Relaxed structures: amorphous SiO2/HfO2 with an oxide layer of 50% Rb and 50% Y

Each slab has the added oxide between SiO2 below and HfO2 above. Learned potentials melted, quenched and relaxed it. DFT then relaxed only its middle, for up to 12 steps.

A slab (Hf24O104Rb4Si24Y4), relaxed in r2SCAN:
160
Lattice="10.5 0 0 0 10.5 0 0 0 29" pbc="T T F"
O 8.751 1.072 5.104
O 0.899 1.515 5.221
O 9.747 3.645 5.311
O 7.981 8.925 5.381
O 6.188 0.344 5.582
O 3.649 1.097 5.636
O 9.071 6.394 5.588
Si 9.928 2.061 5.691
Si 7.746 10.481 5.821
O 7.373 4.471 5.96
Si 8.949 4.845 6.093
Si 2.13 1.106 6.219
Si 8.864 7.868 6.263
O 10.311 8.581 6.342
Si 5.07 1.144 6.434
O 5.533 2.681 6.6
O 1.906 10.106 6.796
Si 6.373 3.944 7.111
O 9.815 1.931 7.321
O 8.029 0.079 7.427
O 2.064 2.247 7.352
O 5.334 5.141 7.452
Si 0.784 9.171 7.479
O 9.45 4.824 7.65
O 8.181 7.773 7.748
O 4.922 0.519 7.934
O 1.421 7.861 8.165
Si 9.256 0.728 8.259
O 7.304 3.575 8.404
O 10.433 10.126 8.491
O 3.167 4.187 8.601
Si 4.35 5.271 8.72
Si 2.384 2.801 8.816
O 3.718 6.763 8.8
Si 8.522 4.554 8.957
Si 2.324 7.315 9.333
Si 7.844 7.575 9.367
Si 4.705 0.937 9.515
O 3.324 1.766 9.601
O 8.136 5.99 9.592
O 8.953 0.833 9.84
O 1.137 2.994 9.809
O 5.122 4.918 10.064
O 1.517 6.146 10.095
O 8.759 8.657 10.13
O 9.274 3.859 10.179
O 6.445 7.717 10.225
O 5.857 1.78 10.274
O 2.635 8.486 10.343
O 4.495 10.164 10.453
Si 9.295 10.01 10.841
Si 0.104 3.418 10.958
O 0.273 9.544 11.335
Si 3.639 9.19 11.376
Si 4.761 4.915 11.634
Si 1.694 5.893 11.684
Si 6.021 2.131 11.886
O 0.684 4.625 11.932
Si 6.123 7.544 11.864
O 10.234 2.238 11.984
O 3.215 5.36 11.99
O 7.597 2.553 12.098
O 4.653 8.2 12.104
O 8.591 0.1 12.165
O 5.014 3.429 12.177
O 5.817 5.954 12.241
O 1.29 7.244 12.486
O 2.576 9.677 12.513
Si 1.074 8.922 12.624
Si 8.843 1.639 12.67
O 7.182 7.968 12.944
O 5.602 1.053 12.966
Rb 8.485 5.396 13.024
Rb 2.562 1.926 13.725
O 0.469 9.26 14.036
O 8.995 1.646 14.242
O 6.957 3.656 14.776
Y 6.573 1.5 14.952
Y 6.766 8.158 15.239
Rb 4.233 4.575 15.395
Rb 3.191 9.59 15.411
O 7.665 10.106 15.426
Y 9.839 10.447 15.55
O 1.072 1.244 15.916
O 4.706 1.62 15.915
O 8.18 6.72 15.916
O 4.846 7.319 15.877
Y 7.897 4.537 16.342
O 9.389 3.273 17.484
O 2.962 3.016 17.605
O 6.598 3.101 17.629
O 6.582 8.307 17.642
O 10.081 8.403 17.603
O 6.468 5.716 17.732
O 2.908 5.769 17.74
O 2.839 8.262 17.731
O 3.01 0.468 17.811
O 9.787 0.631 17.777
Hf 1.36 1.706 17.807
O 10.012 5.842 17.803
O 6.514 0.607 17.868
Hf 4.681 1.763 17.917
Hf 4.691 7.1 17.863
Hf 8.305 7.156 18.029
Hf 1.211 7.085 18.215
Hf 8.141 1.86 18.328
O 1.067 3.278 19.207
Hf 2.922 4.372 19.207
Hf 6.367 4.439 19.328
Hf 9.897 4.414 19.264
Hf 2.976 9.626 19.317
Hf 6.464 9.646 19.27
Hf 9.988 9.706 19.289
O 4.698 3.259 19.393
O 4.738 8.512 19.371
O 8.276 8.557 19.495
O 1.195 0.526 19.638
O 1.174 8.481 19.645
O 4.703 0.506 19.725
O 8.16 3.266 19.744
O 4.698 5.779 19.685
O 8.192 5.828 19.673
O 8.23 0.51 19.825
O 1.213 5.761 19.763
O 2.946 4.628 21.409
O 6.447 4.63 21.407
O 9.954 4.636 21.412
O 2.948 9.88 21.404
O 6.452 9.879 21.405
O 9.947 9.885 21.406
O 2.949 1.906 21.601
O 6.451 1.906 21.6
O 9.949 1.913 21.598
O 2.949 7.155 21.603
O 6.451 7.156 21.601
O 9.951 7.162 21.6
Hf 1.197 0.795 21.887
Hf 4.699 0.793 21.888
Hf 8.201 0.794 21.89
Hf 1.199 6.043 21.895
Hf 4.699 6.042 21.892
Hf 8.201 6.045 21.891
Hf 2.949 3.378 22.992
Hf 6.45 3.377 22.99
Hf 9.95 3.379 22.992
Hf 2.95 8.629 22.989
Hf 6.451 8.629 22.99
Hf 9.95 8.631 22.991
O 1.198 2.229 23.416
O 4.7 2.229 23.415
O 8.201 2.23 23.418
O 1.2 4.672 23.371
O 4.698 4.671 23.364
O 8.197 4.671 23.362
O 1.2 7.483 23.419
O 4.7 7.481 23.415
O 8.201 7.48 23.418
O 1.198 9.924 23.359
O 4.699 9.921 23.361
O 8.198 9.922 23.365

A slab (Hf24O104Rb4Si24Y4), relaxed in r2SCAN:
160
Lattice="10.5 0 0 0 10.5 0 0 0 30" pbc="T T F"
O 8.5 3.417 5.223
O 6.526 1.433 5.741
Si 7.221 2.867 6.142
O 3.839 0.305 6.311
O 5.876 3.805 6.355
Si 9.366 3.855 6.612
Si 5.399 0.698 6.707
O 0.466 3.497 6.832
O 9.153 5.465 6.765
O 6.089 9.77 6.975
O 1.533 9.385 7.162
Si 2.679 0.043 7.458
O 8.234 2.994 7.495
O 3.312 3.668 7.455
O 7.688 7.738 7.553
O 1.906 1.447 7.69
Si 4.943 3.433 7.666
Si 1.785 3.06 7.757
O 5.182 1.82 7.898
Si 8.811 6.591 7.885
O 10.291 7.312 8.078
Si 6.584 8.789 8.142
Si 1.046 8.331 8.341
O 5.672 4.279 8.846
O 2.461 7.602 8.784
O 5.242 8.067 8.765
O 3.459 9.999 8.805
O 8.081 5.749 9.083
O 7.314 9.8 9.191
O 1.367 3.552 9.254
Si 3.756 8.474 9.336
O 0.505 9.265 9.555
O 3.482 5.221 9.992
Si 4.949 4.53 10.274
Si 1.969 4.656 10.379
O 0.752 5.745 10.457
Si 7.822 5.181 10.57
Si 7.566 10.169 10.733
O 8.27 3.679 10.841
O 4.528 3.092 10.909
O 3.819 8.152 10.911
O 7.901 1.191 11.023
O 6.204 5.35 10.992
Si 10.407 9.287 11.038
O 8.809 9.223 11.152
O 8.812 6.115 11.514
Si 10.408 6.349 11.716
O 6.4 9.602 11.691
O 0.325 0.165 11.771
O 0.28 7.919 11.821
Si 8.211 2.494 11.989
O 2.226 4.359 11.985
O 2.433 1.762 12.133
O 4.713 0.857 12.228
Si 3.978 2.285 12.217
Si 3.345 8.236 12.461
O 2.361 9.498 12.5
Si 1.655 0.445 12.659
O 6.803 2.703 12.82
Si 5.478 10.148 12.924
O 9.385 2.369 13.01
O 2.86 6.787 13.041
O 0.414 5.752 13.137
Rb 7.014 7.344 13.068
Si 2.013 5.344 13.308
O 4.62 8.79 13.317
O 4.395 3.27 13.462
Si 5.976 3.546 13.899
O 6.48 5.035 14.084
O 6.331 0.073 14.202
O 1.292 0.586 14.227
Rb 9.105 10.412 14.2
O 2.246 4.687 14.737
O 3.75 0.956 15.03
Si 2.377 0.212 15.468
O 5.929 3.018 15.474
Rb 10.179 2.944 15.608
O 6.167 7.554 15.599
O 2.466 9.115 15.673
Hf 5.776 0.941 15.977
Y 6.579 5.518 16.242
Y 3.619 3.536 16.265
Y 4.141 7.943 16.453
O 7.67 0.336 16.68
O 1.577 0.934 16.718
O 4.456 5.572 16.67
Rb 0.866 6.482 16.825
O 5.165 9.799 16.919
O 8.345 6.559 17.091
Y 7.264 8.619 17.068
O 4.371 1.805 17.338
O 5.827 7.344 18.288
O 3.146 4.191 18.393
O 9.804 4.227 18.408
O 3.055 7.279 18.433
O 9.811 9.565 18.413
O 9.939 1.625 18.481
Hf 1.024 0.334 18.562
O 6.565 1.82 18.576
O 6.478 4.734 18.566
O 2.984 10.065 18.707
Hf 4.849 0.534 18.844
Hf 8.207 0.651 18.905
Hf 4.522 5.767 18.858
Hf 8.655 5.754 18.936
O 6.584 9.766 18.935
O 10.34 6.798 19.304
O 1.477 1.845 19.839
Hf 10.085 3.105 20.009
Hf 6.499 3.245 20.048
O 7.999 7.349 20.099
Hf 3.027 8.517 20.054
O 4.592 1.999 20.191
Hf 2.913 3.243 20.158
Hf 6.227 8.232 20.197
Hf 9.792 8.463 20.154
O 8.262 2.099 20.338
O 1.153 9.435 20.427
O 4.556 7.123 20.486
O 1.21 4.325 20.64
O 4.689 4.512 20.554
O 8.229 4.552 20.589
O 4.656 9.696 20.576
O 8.363 9.907 20.631
O 9.951 3.318 22.249
O 2.95 8.562 22.241
O 6.449 8.566 22.246
O 9.949 8.568 22.25
O 2.948 3.31 22.25
O 6.445 3.314 22.253
O 2.951 0.589 22.444
O 6.451 0.593 22.439
O 9.951 0.594 22.436
O 2.949 5.836 22.438
O 6.45 5.841 22.44
O 9.948 5.845 22.447
Hf 1.196 4.726 22.732
Hf 4.699 4.721 22.731
Hf 8.2 4.728 22.734
Hf 1.2 9.976 22.728
Hf 4.701 9.976 22.728
Hf 8.201 9.977 22.728
Hf 2.95 2.059 23.834
Hf 6.45 2.059 23.834
Hf 9.951 2.061 23.83
Hf 2.95 7.31 23.825
Hf 6.45 7.312 23.829
Hf 9.95 7.315 23.835
O 1.196 3.353 24.206
O 4.695 3.354 24.21
O 8.202 3.353 24.204
O 1.202 8.605 24.201
O 4.699 8.604 24.2
O 8.199 8.607 24.202
O 1.198 0.911 24.257
O 4.703 0.912 24.256
O 8.201 0.911 24.256
O 1.202 6.164 24.258
O 4.7 6.163 24.252
O 8.197 6.165 24.263

A slab (Hf24O104Rb4Si24Y4), relaxed in r2SCAN:
160
Lattice="10.5 0 0 0 10.5 0 0 0 29" pbc="T T F"
O 1.021 2.878 5.177
O 8.848 3.365 5.156
O 9.662 0.844 5.307
O 3.728 3.622 5.342
O 8.934 8.699 5.304
O 1.872 5.429 5.363
O 8.555 5.945 5.386
O 5.6 1.878 5.645
O 6.349 4.383 5.638
Si 10.038 2.383 5.696
Si 2.183 3.877 5.772
Si 7.954 4.515 5.903
O 3.03 7.819 5.991
Si 8.817 10.15 6.039
Si 5.149 3.364 6.09
Si 9.135 7.288 6.105
O 4.617 9.996 6.159
O 7.244 10.468 6.155
Si 1.817 6.752 6.318
O 0.26 7.228 6.283
Si 5.798 0.552 6.535
Si 4.233 8.568 6.825
O 5.679 7.827 7.02
O 10.024 2.492 7.324
O 2.139 3.711 7.393
O 8.171 4.303 7.518
O 8.223 7.359 7.464
O 9.385 9.998 7.54
O 4.959 3.397 7.718
O 2.187 6.271 7.83
O 5.723 0.973 8.117
Si 6.803 7.678 8.19
Si 9.48 3.697 8.266
O 3.749 8.803 8.339
O 1.15 9.013 8.337
O 0.044 4.913 8.369
Si 1.66 4.864 8.425
Si 10.202 9.527 8.821
Si 5.287 2.323 8.866
O 6.3 6.386 9.047
O 6.89 8.958 9.174
Si 2.461 8.84 9.255
O 3.933 2.036 9.645
O 9.144 3.228 9.788
O 9.307 8.527 9.793
O 10.479 0.261 9.882
O 2.411 4.901 9.858
O 6.315 2.84 9.984
O 2.643 10.216 10.006
O 2.284 7.612 10.27
Si 3.136 1.098 10.617
Si 6.044 6.387 10.632
Si 7.829 8.865 10.556
Si 2.819 6.182 10.804
O 1.772 1.925 10.895
O 4.438 6.41 10.994
Si 0.548 0.907 11.24
O 6.595 5.061 11.336
O 7 7.541 11.28
Si 9.247 3.213 11.415
Si 6.289 3.478 11.475
O 7.943 9.931 11.685
O 9.954 1.859 11.93
O 10.017 4.545 11.93
O 3.815 0.573 11.992
O 7.748 3.035 12.166
O 2.053 5.883 12.175
O 5.025 3.191 12.388
O 1.213 10.422 12.424
Si 0.763 5.143 12.931
Si 2.715 0.172 13.151
O 1.46 3.783 13.468
Rb 8.029 5.732 13.79
Rb 5.138 7.707 13.805
Rb 9.627 9.1 13.792
Hf 3.555 3.542 13.949
O 2.613 1.529 14.024
O 0.14 6.162 13.957
O 3.285 9.601 14.182
Y 7.212 1.807 14.523
O 4.349 5.193 14.532
O 9.186 1.336 14.724
Y 0.62 2.226 15.074
O 4.964 2.531 15.081
O 7.517 3.634 15.692
Y 3.946 0.683 15.811
O 2.47 3.484 15.783
O 6.38 0.315 16.068
O 6.637 6.468 16.126
Rb 1.87 6.949 16.18
Y 5.456 4.545 16.295
O 1.673 0.75 16.403
O 10.445 3.359 16.919
Hf 8.502 3.57 17.399
O 3.691 5.04 17.565
O 8.611 8.864 17.634
O 3.547 9.565 17.627
Hf 2.127 3.593 17.716
O 8.605 1.551 17.814
O 3.656 1.947 17.802
O 8.867 5.573 17.755
Hf 7.347 7.032 17.819
Hf 7.282 10.447 17.793
O 6.165 8.645 18.24
Hf 2.131 0.43 18.281
O 6.263 3.182 18.259
O 1.314 5.004 18.815
O 6.075 5.898 18.818
O 0.467 7.441 18.939
O 1.278 2.192 18.975
O 0.444 10.358 19.084
O 5.875 0.407 19.175
Hf 4.948 2.183 19.313
Hf 4.569 9.163 19.301
Hf 9.885 1.712 19.42
Hf 4.275 5.583 19.371
Hf 10.107 5.671 19.378
Hf 9.702 8.827 19.375
O 9.083 3.639 19.624
O 3.594 7.391 19.823
O 8.565 0.138 19.908
O 3.406 0.27 19.942
O 3.626 3.704 19.899
O 8.528 7.182 19.888
O 4.648 1.981 21.534
O 9.896 1.978 21.514
O 4.646 5.48 21.533
O 9.896 5.473 21.518
O 4.649 8.975 21.532
O 9.896 8.979 21.516
O 2.12 1.977 21.721
O 7.367 1.974 21.717
O 2.122 5.474 21.723
O 7.367 5.476 21.711
O 2.123 8.979 21.722
O 7.368 8.974 21.708
Hf 3.237 0.228 22.015
Hf 8.485 0.225 21.995
Hf 3.238 3.725 22.019
Hf 8.485 3.726 21.996
Hf 3.239 7.227 22.016
Hf 8.487 7.225 21.996
Hf 0.644 1.975 23.104
Hf 5.903 1.973 23.115
Hf 0.648 5.472 23.106
Hf 5.904 5.475 23.112
Hf 0.647 8.976 23.103
Hf 5.905 8.972 23.111
O 1.793 0.226 23.536
O 4.608 0.228 23.487
O 7.051 0.219 23.529
O 9.852 0.231 23.469
O 1.796 3.723 23.54
O 4.609 3.729 23.492
O 7.052 3.726 23.529
O 9.853 3.725 23.471
O 1.794 7.225 23.532
O 4.608 7.227 23.492
O 7.052 7.225 23.527
O 9.854 7.226 23.47

A slab (Hf24O104Rb4Si24Y4), relaxed in r2SCAN:
160
Lattice="10.5 0 0 0 10.5 0 0 0 29" pbc="T T F"
O 0.058 4.29 5.073
O 0.013 8.662 5.065
O 8.322 10.027 5.144
O 9.067 2.102 5.181
O 1.52 6.485 5.315
O 8.272 7.332 5.338
O 2.605 4.09 5.438
O 2.578 8.879 5.404
O 6.614 1.457 5.462
O 8.034 4.657 5.535
Si 9.26 3.594 5.742
Si 9.034 8.709 5.714
Si 8.101 0.973 5.817
Si 1.323 4.971 5.812
Si 1.286 8.006 5.793
O 4.821 10.1 5.828
O 4.25 2.17 5.922
O 4.728 7.453 5.959
Si 5.319 1.043 6.318
O 4.949 4.838 6.26
Si 8.076 6.075 6.342
Si 3.943 8.838 6.255
Si 3.852 3.66 6.35
Si 5.199 6.271 6.965
O 6.773 6.34 7.226
O 9.126 8.83 7.339
O 8.233 0.871 7.44
O 9.481 3.463 7.359
O 1.112 4.947 7.44
O 9.29 6.03 7.423
O 1.049 8.034 7.406
O 3.565 8.89 7.834
O 5.707 0.946 7.908
O 3.523 3.583 7.91
Si 10.117 4.784 8.063
Si 10.39 8.672 8.341
O 4.507 6.543 8.412
Si 7.152 0.854 8.659
O 1.491 1.993 8.687
O 0.29 10.208 8.651
Si 2.858 2.788 9.127
Si 3.966 7.943 9.087
Si 0.842 0.825 9.64
O 9.796 4.585 9.617
O 7.566 2.032 9.7
O 10.398 7.928 9.747
O 6.997 10.07 9.652
O 3.909 1.766 9.788
O 2.679 8.059 10.006
O 5.274 8.2 10.019
O 2.712 3.85 10.323
O 1.382 5.962 10.253
O 10.09 1.439 10.472
O 1.985 0.277 10.649
Si 1.257 7.536 10.602
Rb 5.819 4.836 10.691
Si 5.926 9.484 10.753
Si 8.616 1.863 10.957
Si 3.439 0.945 11.149
Si 9.626 4.588 11.247
O 4.683 10.38 11.222
Si 1.936 4.859 11.276
O 8.633 3.339 11.611
O 0.59 4.196 11.925
O 9.027 5.896 11.889
O 8.065 0.846 12.068
O 1.116 7.835 12.128
O 6.721 9.077 12.119
O 2.939 5.488 12.352
O 3.227 1.708 12.49
Si 7.936 9.953 12.922
O 9.215 9.049 13.025
Y 9.998 7.097 13.41
Rb 1.87 9.749 13.9
Si 2.977 5.93 13.96
Rb 5.213 2.322 14.248
O 4.063 7.105 14.245
Rb 1.237 2.654 14.296
O 7.275 10.263 14.357
O 1.465 6.356 14.495
O 3.531 4.636 14.731
Y 5.707 8.579 14.685
O 4.287 10.057 15.007
O 9.383 6.451 15.404
O 10.154 0.175 15.813
O 6.371 6.979 16.036
O 6.535 4.367 16.168
Y 4.563 5.704 16.374
Y 7.984 0.203 16.512
O 1.359 4.218 16.57
Hf 0.772 6.194 16.569
Hf 7.905 5.87 16.759
O 6.183 9.381 16.819
O 2.607 1.313 16.855
O 5.511 1.507 16.927
Hf 4.196 10.434 16.899
O 2.374 9.31 16.989
O 2.638 6.551 17.383
Hf 0.77 10.405 17.376
O 9.822 5.301 17.633
O 8.047 2.008 17.718
O 4.097 3.933 17.716
O 0.352 7.952 17.676
Hf 2.162 2.996 17.792
Hf 6.329 3.126 17.79
O 0.526 1.812 18.313
O 8.064 7.423 18.33
O 9.3 10.16 18.288
O 7.501 4.814 18.45
O 4.224 9.059 18.508
Hf 6.106 8.293 18.562
O 5.111 6.402 18.658
Hf 2.496 8.079 18.866
Hf 9.258 1.526 19.295
Hf 9.587 8.341 19.342
Hf 4.018 4.969 19.526
Hf 9.218 5.044 19.532
O 1.066 9.515 19.544
O 6.715 9.753 19.607
O 5.71 3.259 19.688
O 2.383 3.514 19.77
O 10.446 6.697 20.009
O 8.69 3.192 20.137
O 2.641 6.332 20.133
O 8.351 0.678 20.867
O 0.316 1.287 20.96
O 3.186 8.894 20.996
O 0.1 4.508 21.156
O 8.293 5.577 21.215
O 4.876 4.791 21.331
O 8.465 8.408 21.271
O 5.781 8.166 21.413
Hf 1.384 2.96 21.577
Hf 6.368 3.273 21.598
Hf 1.67 10.115 21.613
Hf 6.81 10.011 21.68
O 5.673 1.351 21.753
Hf 1.276 6.222 21.834
O 0.818 8.191 21.949
O 2.697 1.511 22.104
Hf 6.948 6.695 22.36
Hf 9.367 1.196 22.523
O 8.001 2.691 22.645
O 2.312 4.417 22.583
Hf 9.156 4.504 22.74
Hf 4.156 8.331 22.816
O 6.878 4.767 23.047
O 2.859 6.745 23.042
Hf 9.54 8.475 22.982
Hf 4.166 5.004 23.146
O 0.188 10.247 23.133
Hf 4.283 1.102 23.186
O 10.464 2.885 23.166
O 10.239 6.164 23.226
O 8.19 10.153 23.188
O 2.961 9.893 23.346
O 5.474 9.912 23.306
O 5.244 6.717 23.579
O 4.613 3.052 23.661
O 8.007 7.453 23.753

A slab (Hf24O104Rb4Si24Y4), relaxed in r2SCAN:
160
Lattice="10.5 0 0 0 10.5 0 0 0 29" pbc="T T F"
O 4.976 3.59 5.134
O 7.311 4.863 5.185
O 5.118 6.359 5.194
O 6.064 8.851 5.246
O 5.819 0.955 5.335
O 8.697 2.614 5.44
O 8.28 0.032 5.466
O 0.345 1.408 5.512
O 3.318 1.573 5.612
Si 5.746 4.946 5.65
O 3.46 8.271 5.849
Si 4.845 2.131 5.886
O 9.864 5.05 5.943
Si 5.002 7.804 5.924
Si 6.719 10.214 5.871
Si 9.296 1.217 6.016
Si 8.514 4.124 5.997
Si 1.825 1.175 6.19
O 1.703 10.051 6.195
O 1.164 7.209 6.401
Si 2.095 8.552 6.676
Si 0.31 5.913 6.975
O 5.679 4.941 7.283
O 5.481 2.404 7.396
O 1.847 2.175 7.478
O 7.958 3.794 7.494
O 5.318 7.782 7.524
O 6.62 9.999 7.508
O 9.252 0.925 7.645
O 1.253 4.799 7.707
Si 6.4 3.652 7.967
O 9.771 6.56 8
O 2.117 8.838 8.274
Si 1.799 3.466 8.456
Si 5.643 9.071 8.457
O 8.858 8.914 8.674
O 4.357 10.012 8.775
Si 8.832 0.028 8.958
O 3.219 3.983 9.174
Si 9.4 7.498 9.239
Si 2.921 9.678 9.388
O 6.487 3.674 9.531
O 7.514 0.511 9.838
O 1.034 2.859 9.786
O 2.257 0.519 9.905
O 4.281 6.267 9.857
O 5.836 8.365 9.946
O 10.041 0.16 10.022
O 8.26 6.731 10.087
O 0.203 7.695 10.204
Si 3.739 4.849 10.448
O 3.264 8.669 10.598
Si 4.545 7.653 10.671
Si 1.768 1.785 10.82
Si 6.462 3.772 11.114
O 4.949 4.287 11.426
Si 7.177 0.771 11.458
Si 10.043 0.15 11.636
O 2.635 5.269 11.616
O 6.713 2.319 11.722
O 2.931 2.443 11.662
O 7.572 4.791 11.736
Si 8.153 6.347 11.666
Si 0.182 7.675 11.834
O 0.785 1.11 11.963
O 8.659 0.742 12.201
O 6.238 10.252 12.204
O 9.701 6.449 12.255
O 4.322 7.23 12.259
O 10.141 9.153 12.285
O 7.26 7.302 12.53
O 1.637 7.533 12.49
Si 2.881 6.537 12.693
Rb 3.402 10.064 13.324
Y 2.789 3.607 13.512
Y 7.259 9.06 13.9
O 2.939 5.85 14.125
Rb 6.013 5.527 14.187
O 0.961 2.945 14.318
Rb 8.574 2.851 14.456
O 4.332 3.142 14.846
O 7.718 0.391 15.082
O 5.662 8.262 15.056
O 2.11 8.333 15.391
O 8.581 8.359 15.581
O 2.604 0.887 16.009
O 0.029 0.607 16.126
Hf 1.255 2.338 16.113
Rb 5.211 0.697 16.187
Hf 2.606 6.612 16.313
O 4.578 5.859 16.477
O 0.504 6.235 16.451
O 2.265 4.14 16.603
Hf 1.642 9.762 16.643
Hf 8.717 10.181 16.575
Hf 4.444 3.826 16.723
Hf 5.697 7.687 16.916
O 6.301 3.219 17.113
Hf 9.281 7.146 17.158
O 7.297 6.482 17.323
O 10.341 8.904 17.343
O 3.791 8.175 17.398
O 10.488 3.014 17.532
O 6.737 9.405 17.453
Hf 0.848 4.877 18.166
O 4.115 2.691 18.284
O 2.382 6.208 18.327
O 9.545 5.645 18.455
O 8.725 0.359 18.567
O 1.924 9.653 18.582
Hf 5.98 2.681 19.083
O 8.668 8.169 19.073
O 8.009 3.317 19.239
Hf 9.715 2.399 19.379
Hf 10.437 9.415 19.375
Hf 7.087 9.476 19.418
Y 7.629 5.667 19.512
Y 3.059 7.97 19.516
O 5.852 7.886 19.7
O 6.101 0.716 19.808
O 0.355 0.803 19.947
O 0.488 3.942 19.884
O 5.811 4.448 19.907
O 0.824 7.771 19.969
O 4.327 2.484 21.533
O 9.578 2.48 21.532
O 4.329 5.977 21.527
O 9.576 5.982 21.528
O 4.326 9.493 21.525
O 9.575 9.492 21.524
O 1.602 2.482 21.731
O 6.852 2.479 21.721
O 1.599 5.979 21.725
O 6.85 5.975 21.728
O 1.6 9.484 21.721
O 6.849 9.479 21.725
Hf 0.483 0.732 22.016
Hf 5.733 0.729 22.014
Hf 0.486 4.229 22.019
Hf 5.734 4.226 22.019
Hf 0.487 7.732 22.012
Hf 5.739 7.727 22.015
Hf 3.07 2.481 23.119
Hf 8.317 2.476 23.114
Hf 3.072 5.979 23.11
Hf 8.322 5.976 23.113
Hf 3.071 9.484 23.109
Hf 8.322 9.481 23.11
O 1.918 0.729 23.543
O 4.36 0.732 23.487
O 7.166 0.729 23.539
O 9.609 0.729 23.489
O 1.921 4.233 23.545
O 4.362 4.231 23.491
O 7.169 4.225 23.544
O 9.609 4.231 23.487
O 1.924 7.732 23.533
O 4.363 7.733 23.48
O 7.175 7.727 23.54
O 9.614 7.733 23.481

A slab (Hf24O104Rb4Si24Y4), relaxed in r2SCAN:
160
Lattice="10.5 0 0 0 10.5 0 0 0 30" pbc="T T F"
O 4.485 0.013 5.095
O 4.401 7.62 5.158
O 4.502 2.638 5.641
O 2.312 8.982 5.735
Si 3.951 9.093 5.694
O 3.802 5.15 5.837
Si 5.057 1.201 6.092
O 6.688 1.162 6.257
Si 4.222 6.594 6.438
O 2.048 3.235 6.469
Si 3.596 3.694 6.486
O 0.42 6.954 6.872
Si 1.615 8.083 6.944
O 8.996 0.065 7.144
O 10.227 4.294 7.095
O 5.656 6.439 7.181
O 4.698 9.013 7.158
O 8.428 6.353 7.37
O 2.917 7.122 7.353
Si 7.608 0.792 7.573
O 4.47 0.941 7.609
Si 0.862 3.185 7.569
Si 9.959 5.845 7.611
O 0.916 9.347 7.745
O 0.477 1.61 7.752
Si 10.395 0.1 8.006
O 4.059 3.789 8.033
Si 6.963 6.134 8.073
Si 5.059 10.08 8.305
O 8.03 2.126 8.444
O 6.933 4.547 8.363
O 6.671 10.283 8.472
O 1.39 3.783 8.996
Si 7.198 3.243 9.238
O 10.219 5.812 9.203
Si 4.302 3.135 9.536
O 6.881 6.937 9.514
O 5.807 2.497 9.572
O 4.217 9.645 9.559
O 10.002 10.451 9.563
Si 0.81 4.926 10.011
O 3.32 1.936 10.116
O 0.702 8.284 10.422
O 8.084 3.692 10.491
O 1.881 5.95 10.642
O 4.372 4.257 10.702
O 8.49 8.642 10.697
Si 9.966 9.306 10.697
Si 7.181 7.688 10.941
Si 4.348 9.175 11.079
O 0.086 4.223 11.268
Si 1.759 7.425 11.307
O 5.873 8.668 11.311
O 3.268 8.02 11.356
Si 9.204 3.446 11.601
Si 3.156 1.419 11.673
O 9.547 1.883 11.715
O 3.968 0.001 11.94
O 1.606 1.278 12.109
O 10.217 9.989 12.137
Si 4.518 3.996 12.342
O 7.44 6.871 12.299
Si 0.082 0.998 12.642
O 3.847 2.502 12.626
O 6.092 3.691 12.735
O 1.21 7.463 12.81
O 8.681 4.012 13.004
Rb 7.301 0.024 13.123
O 3.772 5.081 13.157
Si 7.288 3.723 13.819
Rb 1.356 4.237 13.907
Si 0.243 7.681 14.121
O 10.256 1.272 14.168
O 9.349 8.57 14.206
O 10.024 6.243 14.276
Hf 8.022 6.899 14.273
Rb 3.98 7.255 14.35
O 7.472 2.421 14.72
O 7.16 5.037 14.784
O 6.902 8.29 15.178
O 1.22 8.383 15.192
O 2.383 1.181 15.536
Rb 5.311 1.49 16.132
Y 9.2 1.835 16.132
O 3.992 9.429 16.067
Hf 2.096 9.837 16.255
O 8.488 6.633 16.464
Y 8.887 8.984 16.484
O 3.579 3.965 16.645
Hf 2.19 2.63 16.808
O 5.54 6.016 16.831
Hf 7.353 5.181 16.94
O 0.116 0.025 17.027
O 7.888 0.405 17.062
O 0.31 3.147 17.093
Y 5.553 8.38 17.127
O 2.475 6.577 17.203
O 8.237 3.439 17.596
Hf 3.926 5.432 17.991
O 10.17 8.11 18.084
O 7.472 8.562 18.222
O 2.232 9.535 18.274
O 2.811 1.779 18.359
Hf 1.241 6.788 18.736
O 4.505 7.329 18.818
O 5.31 10.178 18.758
O 10.155 5.583 18.888
O 7.277 5.662 18.921
Hf 9.895 3.472 18.989
Hf 0.316 9.967 19.077
Y 7.477 0.235 19.3
Hf 8.584 7.264 19.298
Hf 3.525 0.269 19.417
O 9.738 1.363 19.478
O 2.414 5.265 19.494
O 4.741 4.335 19.667
O 9.166 9.29 20.173
O 6.603 2.152 20.269
O 1.036 3.233 20.344
Hf 6.724 4.183 20.288
O 1.011 8.043 20.282
O 8.764 4.08 20.508
O 1.528 0.219 20.584
Hf 4.96 7.872 20.578
O 3.888 1.744 20.791
O 6.913 7.588 20.795
Hf 2.979 3.827 20.945
O 3.838 9.463 20.997
O 9.257 6.756 21.178
Hf 0.383 1.67 21.687
O 3.95 6.649 21.671
Hf 10.337 5.12 21.984
O 6.45 5.164 21.991
Hf 10.258 8.545 21.987
Hf 5.522 1.671 22.094
O 6.433 10.036 22.127
O 1.888 4.907 22.271
Hf 2.792 10.316 22.506
O 9.94 0.072 22.649
O 9.981 3.24 22.553
Hf 7.654 6.859 22.588
O 2.039 1.744 22.679
O 7.461 1.947 22.844
O 4.673 3.368 22.781
O 1.506 8.871 22.81
O 0.42 6.781 23.058
Hf 2.511 6.939 23.062
O 8.596 8.538 23.205
O 4.508 0.558 23.33
O 8.717 5.281 23.294
Hf 5.547 9.123 23.744
Hf 8.229 0.196 23.765
Hf 5.315 5.081 23.804
O 3.628 8.672 23.762
O 6.113 7.151 23.914
Hf 8.354 3.323 23.979
O 3.561 5.812 24.306
O 6.7 4.082 24.778
O 8.952 1.668 24.883
O 6.787 10.004 24.934
